Relaxed surfaces of ZrS2Cu (P3m1)

Miller indices refer to the conventional cell with roughly a = 3.7 Å, c = 6.1 Å. A slab's termination, or an adsorbate's site, needn't be the most stable one. Unless it was free, the lattice is the bulk crystal's, which may come from another functional.

A (01-11) slab (6 Cu, 12 S and 6 Zr atoms), relaxed in r2SCAN with the first 8 atoms held:
24
Lattice="3.6623 0 0 -1.8312 6.9964 0 0 0 30.1564" pbc="T T F"
S 1.831 1.069 13.154
Zr 0 2.866 13.426
S 1.831 4.814 13.621
Cu 0 6.057 14.175
S 0 2.507 15.981
Zr 1.831 4.304 16.253
S 0 6.252 16.448
Cu 0 0.499 17.002
S 0 5.21 7.49
S 1.831 1.713 7.869
Zr 1.831 6.844 8.1
Cu 0 3.087 8.339
S 1.831 6.646 10.516
Zr 1.831 1.517 10.643
S 0 3.408 10.681
Cu 1.831 4.546 11.394
S 1.831 4 18.795
S 0 0.821 19.217
Zr 0 5.836 19.206
Cu 1.831 2.151 20.133
Zr 0 0.089 21.601
S 0 5.303 21.782
Cu 0 3.087 21.878
S 1.831 1.846 22.433

A (0001) slab (3 Cu, 6 S and 3 Zr atoms), relaxed in r2SCAN with the first 4 atoms held:
12
Lattice="3.6623 0 0 -1.8312 3.1717 0 0 0 31.456" pbc="T T F"
S 1.831 1.057 13.736
Zr 0 0 15.215
S 0 2.114 16.863
Cu 1.831 1.057 17.72
S 1.831 1.057 7.559
Zr 0 0 8.978
S 0 2.114 10.639
Cu 1.831 1.057 11.48
S 1.831 1.057 19.967
Zr 0 0 21.435
Cu 1.831 1.057 23.348
S 0 2.114 23.334

A (01-12) slab (7 Cu, 14 S and 7 Zr atoms), relaxed in r2SCAN with the first 12 atoms held:
28
Lattice="3.6623 0 0 0 8.8954 0 0 0 29.0885" pbc="T T F"
S 1.831 6.425 11.947
Cu 0 7.78 12.077
Zr 0 4.516 12.381
S 1.831 2.725 12.694
S 0 8.687 14.171
Cu 1.831 1.146 14.301
Zr 1.831 6.778 14.604
S 0 4.987 14.918
S 1.831 2.053 16.394
Cu 0 3.408 16.524
Zr 0 0.144 16.828
S 1.831 7.249 17.141
S 1.831 1.765 7.317
S 1.831 7.239 8.002
Cu 0 2.839 8.085
Zr 0 0.072 8.236
S 0 4.327 9.748
Cu 1.831 5.769 9.653
Zr 1.831 2.346 10.141
S 0 0.569 10.63
S 0 4.399 18.535
Cu 1.831 5.899 18.967
Zr 1.831 2.394 19.074
S 0 0.572 19.373
Cu 0 7.461 20.32
Zr 0 4.513 20.994
S 1.831 6.46 21.211
S 1.831 2.909 21.615

A (01-13) slab (7 Cu, 14 S and 7 Zr atoms), relaxed in r2SCAN with the first 9 atoms held:
28
Lattice="3.6623 0 0 -1.8312 11.3766 0 0 0 27.0248" pbc="T T F"
Zr 0 5.3 11.913
S 1.831 3.605 12.57
Cu 1.831 11.094 12.716
S 0 9.74 12.853
Zr 1.831 7.952 13.651
S 0 6.257 14.309
Cu 1.831 2.37 14.454
S 0 1.016 14.592
Zr 0 10.605 15.39
S 1.831 1.478 7.527
Cu 0 2.685 7.962
Zr 0 0.033 8.777
S 0 9.676 8.9
S 0 4.6 9.023
Cu 1.831 5.545 9.768
Zr 1.831 2.774 10.147
Cu 0 8.589 10.829
S 0 1.106 10.968
S 1.831 7.212 11.17
S 1.831 8.9 16.059
S 1.831 3.759 16.228
Cu 0 5.312 16.363
Zr 0 1.887 17.121
Cu 1.831 7.117 17.376
S 1.831 0.215 17.729
S 0 6.323 18.447
Zr 1.831 4.378 18.615
S 0 2.908 19.512
